Relaxed structures from a DFT study of interstitial Li next to interstitial O in Si (Fd-3m)

They can include metastable forms and reference structures, such as a clean host or a free molecule. Learned potentials proposed many of the starting structures, and made any amorphous part.

A periodic cell (LiOSi256, charge +1), relaxed in HSE06:
258
Lattice="-10.8781 10.8781 10.8781 10.8781 -10.8781 10.8781 10.8781 10.8781 -10.8781" pbc="T T T"
Si 10.878 10.874 -10.874
Si 9.517 9.516 -9.516
Si 10.878 8.157 -8.159
Si 8.159 10.876 -8.157
Si 9.52 6.801 -6.795
Si 6.801 9.519 -6.796
Si 5.435 5.45 -5.429
Si 10.877 5.44 -5.437
Si 8.161 8.161 -5.436
Si 13.593 8.155 -5.442
Si 5.441 10.879 -5.438
Si 10.877 10.875 -5.439
Si 8.156 13.595 -5.44
Si 9.521 4.081 -4.074
Si 6.804 6.804 -4.074
Si 12.237 6.801 -4.076
Si 4.082 9.521 -4.079
Si 9.521 9.52 -4.074
Si 6.8 12.238 -4.077
Si 4.079 14.958 -4.081
Si 4.084 4.13 -4.024
Si 13.595 5.403 -2.756
Si 5.44 2.722 -2.713
Si 10.878 2.717 -2.718
Si 8.16 5.44 -2.716
Si 2.717 5.473 -2.685
Si 5.439 8.162 -2.716
Si 10.879 8.163 -2.71
Si 2.722 10.88 -2.72
Si 8.159 10.879 -2.717
Si 5.438 13.598 -2.721
Si 2.72 16.316 -2.719
Si 4.082 1.36 -1.356
Si 9.516 1.36 -1.361
Si 1.367 4.079 -1.351
Si 6.801 4.081 -1.356
Si 12.239 4.078 -1.36
Si 17.686 4.059 -1.369
Si 14.984 6.732 -1.421
Si 9.519 6.801 -1.355
Si 1.365 9.523 -1.357
Si 6.799 9.52 -1.358
Si 4.08 12.239 -1.36
Si 1.362 14.957 -1.36
Si 6.794 14.959 -1.362
Si 4.076 17.677 -1.36
Si 1.357 20.394 -1.356
Si 20.391 1.354 -1.349
Si 4.083 6.819 -1.338
Si 13.614 8.066 -0.082
Si 5.439 0 0.001
Si 10.876 0.001 -0.002
Si 16.313 0.001 0.004
Si 2.724 2.717 0.005
Si 8.16 2.72 0.001
Si 13.595 2.716 -0.001
Si 19.038 2.711 0.007
Si 0.013 5.431 0.007
Si 5.44 5.44 0.004
Si 10.879 5.441 0.002
Si 16.329 5.41 -0.012
Si 2.719 8.17 0.013
Si 8.155 8.159 0.001
Si 0.005 10.881 0
Si 5.437 10.878 -0.001
Si 2.72 13.597 -0.001
Si 8.152 13.6 -0.001
Si 5.435 16.318 -0.001
Si 2.717 19.035 0.001
Si 4.073 -1.355 1.358
Si 9.517 -1.358 1.356
Si 14.959 -1.36 1.358
Si 1.365 1.353 1.36
Si 6.799 1.361 1.359
Si 12.236 1.359 1.358
Si 17.676 1.356 1.364
Si -1.337 4.056 1.359
Si 4.081 4.08 1.362
Si 9.52 4.08 1.359
Si 14.96 4.07 1.356
Si 1.363 6.799 1.364
Si 6.799 6.799 1.363
Si 12.25 6.793 1.361
Si -1.349 9.513 1.355
Si 4.081 9.523 1.366
Si 9.507 9.522 1.365
Si 1.362 12.24 1.361
Si 6.794 12.238 1.357
Si -1.358 14.954 1.36
Si 4.077 14.958 1.358
Si 1.357 17.675 1.36
Si 5.426 -2.708 2.72
Si 10.879 -2.715 2.715
Si 16.319 -2.716 2.72
Si 2.719 -0.002 2.72
Si 8.159 0.002 2.717
Si 13.605 0.003 2.712
Si 0.012 2.705 2.723
Si 5.44 2.719 2.719
Si 10.877 2.719 2.717
Si 16.318 2.716 2.722
Si -2.684 5.403 2.721
Si 2.721 5.438 2.722
Si 8.158 5.438 2.718
Si 13.6 5.427 2.717
Si 0.003 8.155 2.723
Si 5.438 8.157 2.721
Si 10.871 8.157 2.711
Si -2.71 10.864 2.723
Si 2.718 10.877 2.72
Si 8.148 10.881 2.724
Si 0.001 13.598 2.72
Si 5.434 13.595 2.715
Si -2.713 16.323 2.715
Si 2.716 16.316 2.717
Si 9.512 -4.067 4.072
Si 14.961 -4.074 4.079
Si 1.358 -1.36 4.079
Si 6.796 -1.355 4.074
Si 12.254 -1.36 4.063
Si -1.359 1.358 4.081
Si 4.078 1.361 4.077
Si 9.519 1.36 4.076
Si 14.958 1.359 4.081
Si -4.079 4.078 4.078
Si 1.359 4.08 4.08
Si 6.799 4.079 4.077
Si 12.238 4.074 4.079
Si -1.363 6.801 4.08
Si 4.079 6.797 4.082
Si 9.518 6.794 4.078
Si 14.956 6.793 4.066
Si 1.36 9.518 4.08
Si 6.795 9.515 4.082
Si -1.356 12.236 4.078
Si 4.079 12.231 4.074
Si 9.487 12.25 4.094
Si -4.052 14.977 4.107
Si 1.359 14.958 4.08
Si 6.79 14.957 4.071
Si 4.074 17.677 4.075
Si 12.139 9.493 4.178
Si 8.16 -2.712 5.428
Si 13.602 -2.715 5.438
Si 5.439 0.003 5.434
Si 10.904 0.005 5.412
Si 2.719 2.719 5.438
Si 8.16 2.723 5.435
Si 13.6 2.719 5.439
Si -0.002 5.44 5.439
Si 5.441 5.437 5.439
Si 10.88 5.437 5.437
Si -2.73 8.163 5.437
Si 2.719 8.157 5.439
Si 8.158 8.158 5.439
Si -0.001 10.875 5.44
Si 5.435 10.874 5.439
Si -2.711 13.588 5.448
Si 2.716 13.584 5.426
Si 5.432 16.309 5.426
Si 10.861 -5.41 5.455
Si 10.819 10.904 5.498
Si 8.137 13.606 5.452
Si 9.516 -6.799 6.801
Si 6.811 -4.098 6.771
Si 12.245 -4.067 6.805
Si 4.084 -1.365 6.788
Si 9.561 -1.364 6.756
Si 1.361 1.358 6.795
Si 6.8 1.36 6.792
Si 12.241 1.36 6.797
Si -1.365 4.081 6.796
Si 4.079 4.076 6.797
Si 9.519 4.079 6.798
Si -4.084 6.801 6.798
Si 1.356 6.801 6.796
Si 6.798 6.797 6.798
Si 12.239 6.794 6.799
Si -6.804 9.522 6.809
Si -1.365 9.519 6.796
Si 4.076 9.516 6.8
Si 9.485 9.516 6.832
Si -4.086 12.235 6.797
Si 1.358 12.236 6.798
Si 6.788 12.232 6.804
Si 4.08 14.934 6.776
Si 5.45 -2.746 8.118
Si 2.716 -0.015 8.149
Si 8.226 0.01 8.091
Si 10.865 -8.15 8.18
Si 8.159 -5.443 8.157
Si 10.889 -2.712 8.156
Si -0.01 2.71 8.15
Si 5.442 2.721 8.161
Si 10.882 2.723 8.157
Si -2.723 5.44 8.157
Si 2.724 5.445 8.152
Si 8.16 5.44 8.156
Si -5.44 8.159 8.161
Si -0.004 8.161 8.156
Si 5.439 8.157 8.158
Si 10.878 8.158 8.159
Si -8.163 10.881 8.168
Si -2.723 10.879 8.158
Si 2.717 10.876 8.158
Si 8.137 10.88 8.179
Si 5.432 13.589 8.156
Si 6.932 -1.429 9.385
Si 9.546 -4.098 9.506
Si 1.373 -1.36 9.531
Si 4.086 1.333 9.503
Si -1.358 1.357 9.525
Si 9.525 1.36 9.516
Si 1.332 4.099 9.491
Si 6.799 4.081 9.518
Si -1.366 6.804 9.513
Si 4.077 6.8 9.519
Si 9.518 6.797 9.519
Si -4.081 9.52 9.518
Si 1.356 9.519 9.516
Si 6.787 9.515 9.53
Si 4.075 12.234 9.519
Si 5.607 -0.085 10.709
Si 8.199 -2.746 10.867
Si 0 0.001 10.898
Si 2.674 2.746 10.865
Si 8.155 2.721 10.875
Si -0.011 5.45 10.881
Si 5.441 5.441 10.876
Si 10.877 5.437 10.876
Si -2.723 8.162 10.878
Si 2.719 8.162 10.876
Si 8.158 8.157 10.878
Si 4.332 -1.601 11.985
Si 6.86 -4.146 12.211
Li 4.091 1.213 12.226
Si 6.814 1.333 12.231
Si -1.415 4.13 12.233
Si 4.073 4.092 12.243
Si -4.101 6.819 12.234
Si 1.359 6.804 12.234
Si 6.798 6.8 12.24
Si 1.225 1.468 12.287
O 3.51 -0.439 12.809
Si 5.521 -2.812 13.581
Si 5.452 2.746 13.643
Si -0.094 2.816 13.638
Si 2.709 5.448 13.607
Si -2.754 5.473 13.6
Si 2.44 0.224 13.877
Si 6.785 -1.36 14.944
Si 1.337 4.117 14.98
Si 4.03 1.468 15.092
Si 5.437 -5.437 16.316
Si 2.728 -2.721 16.324
Si 5.419 0.002 16.317
Si 2.679 2.816 16.411
Si 1.345 1.372 17.708

A periodic cell (LiOSi256, charge +1), relaxed in DD-r2SCAN (8.5% exact exchange):
258
Lattice="-10.8755 10.8755 10.8755 10.8755 -10.8755 10.8755 10.8755 10.8755 -10.8755" pbc="T T T"
Si 10.875 10.871 -10.871
Si 9.514 9.513 -9.513
Si 10.875 8.155 -8.156
Si 8.157 10.873 -8.154
Si 9.518 6.799 -6.793
Si 6.799 9.516 -6.794
Si 12.233 9.515 -6.798
Si 9.516 12.233 -6.796
Si 6.797 14.952 -6.798
Si 5.434 5.448 -5.427
Si 10.874 5.438 -5.435
Si 8.159 8.159 -5.434
Si 13.59 8.153 -5.441
Si 5.44 10.876 -5.436
Si 10.874 10.872 -5.437
Si 8.154 13.592 -5.438
Si 9.519 4.079 -4.073
Si 6.802 6.803 -4.072
Si 12.234 6.798 -4.075
Si 4.081 9.518 -4.077
Si 9.519 9.517 -4.073
Si 6.798 12.235 -4.076
Si 4.078 14.954 -4.08
Si 4.082 4.129 -4.024
Si 13.592 5.401 -2.755
Si 5.438 2.721 -2.713
Si 10.875 2.716 -2.717
Si 8.158 5.438 -2.715
Si 2.716 5.471 -2.684
Si 5.438 8.16 -2.715
Si 10.877 8.161 -2.708
Si 2.721 10.877 -2.719
Si 8.157 10.876 -2.715
Si 5.436 13.595 -2.72
Si 2.719 16.312 -2.718
Si 4.08 1.36 -1.355
Si 9.513 1.36 -1.361
Si 1.367 4.078 -1.35
Si 6.799 4.079 -1.355
Si 12.235 4.076 -1.36
Si 17.681 4.058 -1.368
Si 14.98 6.73 -1.421
Si 9.517 6.799 -1.355
Si 1.364 9.521 -1.357
Si 6.797 9.518 -1.358
Si 4.078 12.236 -1.36
Si 1.361 14.953 -1.36
Si 6.793 14.955 -1.362
Si 4.075 17.672 -1.36
Si 1.356 20.388 -1.356
Si 20.386 1.353 -1.349
Si 4.082 6.817 -1.338
Si 13.612 8.064 -0.082
Si 5.438 0 0.002
Si 10.873 0.001 -0.002
Si 16.308 0 0.005
Si 2.723 2.716 0.005
Si 8.158 2.719 0.001
Si 13.591 2.715 -0.001
Si 19.034 2.71 0.007
Si 0.013 5.429 0.007
Si 5.438 5.439 0.004
Si 10.877 5.439 0.002
Si 16.325 5.408 -0.012
Si 2.718 8.167 0.013
Si 8.153 8.156 0.001
Si 0.005 10.878 0
Si 5.436 10.875 0
Si 2.719 13.594 -0.001
Si 8.15 13.596 0
Si 5.433 16.314 -0.001
Si 2.716 19.03 0.001
Si 4.072 -1.355 1.358
Si 9.515 -1.358 1.356
Si 14.954 -1.36 1.358
Si 1.364 1.352 1.36
Si 6.797 1.36 1.359
Si 12.233 1.358 1.358
Si 17.671 1.355 1.364
Si -1.337 4.055 1.359
Si 4.079 4.078 1.362
Si 9.517 4.079 1.359
Si 14.956 4.069 1.356
Si 1.363 6.797 1.364
Si 6.797 6.797 1.363
Si 12.248 6.792 1.361
Si -1.349 9.51 1.354
Si 4.08 9.52 1.366
Si 9.505 9.519 1.365
Si 1.361 12.236 1.361
Si 6.792 12.235 1.357
Si -1.359 14.95 1.36
Si 4.075 14.954 1.358
Si 1.356 17.67 1.36
Si 5.424 -2.708 2.719
Si 10.876 -2.715 2.714
Si 16.315 -2.716 2.72
Si 2.718 -0.002 2.72
Si 8.157 0.002 2.716
Si 13.601 0.002 2.712
Si 0.012 2.704 2.722
Si 5.438 2.718 2.719
Si 10.875 2.719 2.717
Si 16.314 2.715 2.721
Si -2.684 5.401 2.721
Si 2.72 5.436 2.722
Si 8.156 5.436 2.718
Si 13.596 5.425 2.716
Si 0.002 8.153 2.723
Si 5.436 8.155 2.721
Si 10.868 8.156 2.711
Si -2.71 10.861 2.722
Si 2.717 10.874 2.719
Si 8.146 10.879 2.723
Si 0.001 13.594 2.719
Si 5.432 13.591 2.714
Si -2.713 16.318 2.715
Si 2.715 16.312 2.717
Si 9.51 -4.067 4.071
Si 14.957 -4.074 4.079
Si 6.794 -1.355 4.073
Si 12.25 -1.36 4.063
Si 4.076 1.361 4.076
Si 9.517 1.359 4.075
Si 14.955 1.358 4.08
Si 1.358 4.078 4.079
Si 6.797 4.078 4.077
Si 12.234 4.073 4.079
Si -1.363 6.798 4.079
Si 4.078 6.795 4.081
Si 9.516 6.792 4.077
Si 14.952 6.792 4.065
Si 1.359 9.515 4.08
Si 6.793 9.513 4.081
Si -1.356 12.233 4.077
Si 4.078 12.227 4.073
Si 9.484 12.247 4.094
Si -4.052 14.973 4.106
Si 1.358 14.954 4.079
Si 6.787 14.953 4.071
Si 4.073 17.672 4.075
Si 12.136 9.492 4.177
Si 8.158 -2.712 5.426
Si 13.598 -2.715 5.437
Si 5.437 0.003 5.433
Si 10.901 0.004 5.412
Si 2.718 2.718 5.437
Si 8.158 2.722 5.434
Si 13.596 2.719 5.438
Si -0.003 5.438 5.439
Si 5.439 5.435 5.438
Si 10.877 5.436 5.435
Si -2.73 8.161 5.436
Si 2.718 8.155 5.438
Si 8.156 8.156 5.438
Si -0.001 10.872 5.439
Si 5.433 10.871 5.438
Si -2.711 13.584 5.447
Si 2.715 13.58 5.425
Si 5.43 16.304 5.425
Si 10.858 -5.409 5.455
Si 10.816 10.901 5.497
Si 8.134 13.603 5.451
Si 9.513 -6.797 6.8
Si 6.809 -4.097 6.769
Si 12.242 -4.067 6.803
Si 4.083 -1.365 6.786
Si 9.558 -1.364 6.755
Si 1.36 1.357 6.794
Si 6.799 1.359 6.79
Si 12.238 1.359 6.796
Si -1.365 4.079 6.794
Si 4.078 4.075 6.796
Si 9.517 4.078 6.796
Si -4.084 6.799 6.796
Si 1.355 6.799 6.795
Si 6.796 6.795 6.797
Si 12.236 6.792 6.797
Si -6.803 9.519 6.808
Si -1.365 9.517 6.794
Si 4.075 9.513 6.799
Si 9.482 9.514 6.831
Si -4.086 12.231 6.795
Si 1.357 12.233 6.797
Si 6.786 12.229 6.802
Si 4.079 14.93 6.775
Si 5.449 -2.746 8.116
Si 2.715 -0.015 8.147
Si 8.223 0.009 8.09
Si -0.01 2.709 8.149
Si 10.862 -8.148 8.178
Si 8.157 -5.442 8.156
Si 10.886 -2.712 8.155
Si 5.44 2.72 8.159
Si 10.879 2.722 8.155
Si -2.723 5.438 8.155
Si 2.723 5.443 8.15
Si 8.158 5.438 8.155
Si -5.44 8.156 8.16
Si -0.004 8.159 8.154
Si 5.437 8.155 8.157
Si 10.875 8.156 8.157
Si -8.161 10.879 8.167
Si -2.723 10.876 8.156
Si 2.716 10.873 8.156
Si 8.135 10.877 8.178
Si 5.43 13.585 8.155
Si 6.928 -1.428 9.385
Si 9.544 -4.097 9.504
Si 1.373 -1.36 9.53
Si 4.084 1.332 9.501
Si -1.358 1.356 9.523
Si 9.523 1.359 9.514
Si 1.332 4.097 9.489
Si 6.797 4.08 9.516
Si -1.366 6.803 9.511
Si 4.076 6.798 9.517
Si 9.516 6.795 9.517
Si -4.08 9.518 9.516
Si 1.355 9.516 9.514
Si 6.785 9.512 9.528
Si 4.073 12.231 9.517
Si 5.605 -0.086 10.708
Si 8.197 -2.746 10.864
Si 0 0.001 10.896
Si 2.673 2.745 10.863
Si 8.153 2.72 10.873
Si -0.011 5.448 10.879
Si 5.439 5.439 10.874
Si 10.874 5.435 10.874
Si -2.723 8.16 10.875
Si 2.718 8.159 10.873
Si 8.156 8.155 10.876
Si 4.329 -1.601 11.983
Si 6.858 -4.145 12.208
Li 4.088 1.209 12.225
Si 6.812 1.332 12.228
Si -1.414 4.129 12.231
Si 4.072 4.091 12.241
Si -4.1 6.817 12.231
Si 1.358 6.802 12.231
Si 6.796 6.798 12.237
Si 1.225 1.466 12.285
O 3.504 -0.446 12.809
Si 5.519 -2.812 13.577
Si 5.45 2.745 13.64
Si -0.094 2.814 13.635
Si 2.708 5.446 13.605
Si -2.754 5.471 13.597
Si 2.439 0.221 13.874
Si 6.783 -1.36 14.94
Si 1.336 4.116 14.977
Si 4.027 1.467 15.088
Si 5.435 -5.436 16.312
Si 2.727 -2.72 16.32
Si 5.417 0.001 16.313
Si 2.678 2.814 16.407
Si 1.344 1.372 17.705

A periodic cell (LiOSi256, charge +1), relaxed in r2SCAN:
258
Lattice="-10.8885 10.8885 10.8885 10.8885 -10.8885 10.8885 10.8885 10.8885 -10.8885" pbc="T T T"
Si 10.888 10.884 -10.884
Si 9.525 9.524 -9.525
Si 10.888 8.165 -8.166
Si 8.167 10.886 -8.164
Si 9.529 6.807 -6.801
Si 6.807 9.528 -6.802
Si 12.248 9.526 -6.806
Si 9.527 12.247 -6.804
Si 6.805 14.97 -6.806
Si 10.887 5.444 -5.442
Si 5.44 5.455 -5.433
Si 8.169 8.169 -5.44
Si 13.606 8.163 -5.447
Si 5.446 10.889 -5.442
Si 10.887 10.885 -5.444
Si 8.164 13.608 -5.444
Si 9.53 4.084 -4.078
Si 6.81 6.811 -4.077
Si 12.248 6.807 -4.08
Si 4.086 9.529 -4.082
Si 9.53 9.528 -4.078
Si 6.806 12.25 -4.08
Si 4.083 14.972 -4.085
Si 4.087 4.134 -4.028
Si 13.608 5.408 -2.758
Si 5.444 2.724 -2.716
Si 10.888 2.72 -2.72
Si 8.168 5.445 -2.718
Si 2.719 5.477 -2.687
Si 5.444 8.17 -2.718
Si 10.89 8.171 -2.712
Si 2.724 10.89 -2.722
Si 8.167 10.889 -2.719
Si 5.443 13.611 -2.723
Si 2.723 16.331 -2.722
Si 4.085 1.361 -1.357
Si 9.524 1.361 -1.362
Si 20.41 1.355 -1.35
Si 1.368 4.083 -1.352
Si 6.807 4.084 -1.357
Si 12.25 4.081 -1.361
Si 17.702 4.063 -1.37
Si 14.998 6.738 -1.423
Si 9.528 6.807 -1.356
Si 1.366 9.532 -1.358
Si 6.805 9.529 -1.359
Si 4.083 12.25 -1.361
Si 1.362 14.971 -1.361
Si 6.801 14.973 -1.363
Si 4.08 17.693 -1.361
Si 1.358 20.413 -1.357
Si 4.086 6.825 -1.339
Si 13.628 8.073 -0.082
Si 5.444 -0.001 0.002
Si 10.886 0.001 -0.002
Si 16.328 0 0.005
Si 2.726 2.719 0.005
Si 8.167 2.723 0.001
Si 13.608 2.719 -0.001
Si 19.056 2.713 0.007
Si 0.013 5.435 0.007
Si 5.444 5.445 0.004
Si 10.89 5.446 0.002
Si 16.345 5.414 -0.012
Si 2.721 8.177 0.013
Si 8.163 8.166 0.001
Si 0.005 10.891 0
Si 5.442 10.888 0
Si 2.722 13.61 -0.001
Si 8.16 13.612 0
Si 5.44 16.334 -0.001
Si 2.72 19.053 0.001
Si 4.076 -1.357 1.36
Si 9.526 -1.359 1.358
Si 14.972 -1.361 1.36
Si 1.366 1.353 1.361
Si 6.805 1.362 1.361
Si 12.248 1.36 1.36
Si 17.692 1.357 1.366
Si -1.339 4.059 1.36
Si 4.084 4.083 1.364
Si 9.529 4.083 1.361
Si 14.974 4.074 1.358
Si 1.364 6.805 1.366
Si 6.805 6.805 1.364
Si 12.262 6.8 1.362
Si -1.351 9.521 1.356
Si 4.084 9.531 1.368
Si 9.516 9.53 1.367
Si 6.801 12.25 1.359
Si 1.363 12.251 1.363
Si -1.36 14.968 1.361
Si 4.08 14.972 1.36
Si 1.358 17.692 1.361
Si 5.431 -2.711 2.723
Si 10.889 -2.718 2.718
Si 16.334 -2.719 2.723
Si 2.721 -0.002 2.723
Si 8.166 0.002 2.72
Si 13.618 0.002 2.715
Si 0.012 2.708 2.726
Si 5.445 2.722 2.722
Si 10.888 2.722 2.72
Si 16.333 2.719 2.725
Si -2.687 5.408 2.724
Si 2.724 5.443 2.725
Si 8.166 5.443 2.721
Si 13.613 5.432 2.72
Si 0.002 8.163 2.726
Si 5.443 8.164 2.724
Si 10.881 8.165 2.714
Si -2.713 10.873 2.726
Si 2.721 10.887 2.723
Si 8.156 10.892 2.727
Si 0.001 13.61 2.722
Si 5.439 13.607 2.718
Si -2.716 16.338 2.718
Si 2.719 16.331 2.72
Si 9.521 -4.072 4.076
Si 14.975 -4.079 4.084
Si 6.802 -1.356 4.078
Si 12.265 -1.362 4.068
Si 4.081 1.362 4.081
Si 9.528 1.361 4.08
Si 14.972 1.36 4.085
Si 1.36 4.083 4.084
Si 6.805 4.083 4.081
Si 12.249 4.078 4.083
Si -1.365 6.807 4.084
Si 4.083 6.803 4.086
Si 9.527 6.8 4.082
Si 14.97 6.8 4.07
Si 1.361 9.526 4.085
Si 6.801 9.524 4.086
Si -1.358 12.247 4.082
Si 4.082 12.242 4.078
Si 9.495 12.262 4.099
Si -4.057 14.991 4.111
Si 1.36 14.972 4.084
Si 6.796 14.971 4.075
Si 4.078 17.693 4.079
Si 12.15 9.503 4.182
Si 8.168 -2.715 5.433
Si 13.615 -2.718 5.443
Si 5.443 0.003 5.439
Si 10.914 0.004 5.418
Si 2.721 2.722 5.443
Si 8.167 2.725 5.441
Si 13.612 2.722 5.445
Si -0.003 5.444 5.445
Si 5.445 5.442 5.445
Si 10.89 5.442 5.442
Si -2.733 8.171 5.442
Si 2.722 8.165 5.445
Si 8.165 8.165 5.444
Si -0.001 10.885 5.445
Si 5.44 10.884 5.445
Si 2.718 13.596 5.432
Si 5.437 16.324 5.431
Si 10.871 -5.416 5.461
Si 10.829 10.914 5.504
Si -2.714 13.6 5.454
Si 8.144 13.619 5.457
Si 9.524 -6.805 6.808
Si 6.817 -4.102 6.777
Si 12.256 -4.072 6.811
Si 4.088 -1.367 6.794
Si 9.569 -1.365 6.763
Si 1.362 1.359 6.802
Si 6.807 1.361 6.798
Si 12.253 1.361 6.804
Si -1.367 4.084 6.802
Si 4.083 4.079 6.804
Si 9.528 4.082 6.804
Si -4.088 6.807 6.804
Si 1.357 6.807 6.803
Si 6.804 6.803 6.805
Si 12.251 6.8 6.805
Si -6.811 9.53 6.816
Si -1.367 9.528 6.802
Si 4.08 9.524 6.807
Si 9.493 9.525 6.839
Si -4.09 12.246 6.803
Si 1.359 12.247 6.805
Si 6.794 12.243 6.811
Si 4.084 14.948 6.783
Si 5.455 -2.75 8.126
Si 8.233 0.009 8.099
Si 10.875 -8.158 8.188
Si 8.167 -5.449 8.165
Si 10.899 -2.715 8.164
Si 2.718 -0.015 8.157
Si -0.01 2.712 8.158
Si 5.447 2.723 8.169
Si 10.892 2.725 8.165
Si -2.726 5.445 8.165
Si 2.726 5.449 8.16
Si 8.168 5.444 8.164
Si -5.446 8.166 8.169
Si -0.004 8.169 8.164
Si 5.443 8.165 8.167
Si 10.888 8.165 8.167
Si -8.171 10.892 8.176
Si -2.726 10.889 8.166
Si 2.719 10.886 8.166
Si 8.145 10.89 8.188
Si 5.437 13.602 8.164
Si 6.937 -1.43 9.396
Si 9.555 -4.102 9.515
Si 1.375 -1.362 9.542
Si 4.089 1.333 9.512
Si -1.359 1.357 9.534
Si 9.534 1.361 9.525
Si 1.333 4.102 9.501
Si 6.805 4.085 9.528
Si -1.368 6.811 9.522
Si 4.081 6.806 9.528
Si 9.527 6.803 9.528
Si -4.085 9.529 9.527
Si 1.357 9.528 9.525
Si 6.793 9.524 9.539
Si 4.078 12.245 9.529
Si 5.612 -0.086 10.721
Si 8.206 -2.75 10.877
Si 0 0.001 10.909
Si 2.676 2.749 10.876
Si 8.163 2.723 10.886
Si 5.446 5.446 10.887
Si 10.887 5.442 10.887
Si -0.011 5.455 10.892
Si -2.726 8.17 10.888
Si 2.721 8.169 10.886
Si 8.166 8.165 10.889
Si 4.336 -1.605 11.997
Si 6.866 -4.15 12.223
Li 4.093 1.212 12.239
Si 6.82 1.333 12.243
Si -1.416 4.134 12.245
Si -4.105 6.825 12.246
Si 1.36 6.81 12.246
Si 1.226 1.469 12.3
Si 4.077 4.096 12.256
Si 6.804 6.806 12.252
O 3.509 -0.447 12.824
Si 5.526 -2.816 13.593
Si -2.757 5.477 13.613
Si 2.711 5.453 13.621
Si 5.457 2.749 13.657
Si -0.095 2.818 13.652
Si 2.441 0.222 13.892
Si 6.791 -1.362 14.958
Si 1.338 4.121 14.995
Si 4.032 1.469 15.106
Si 5.442 -5.443 16.331
Si 2.73 -2.723 16.339
Si 5.423 0.001 16.332
Si 2.681 2.818 16.427
Si 1.345 1.373 17.726
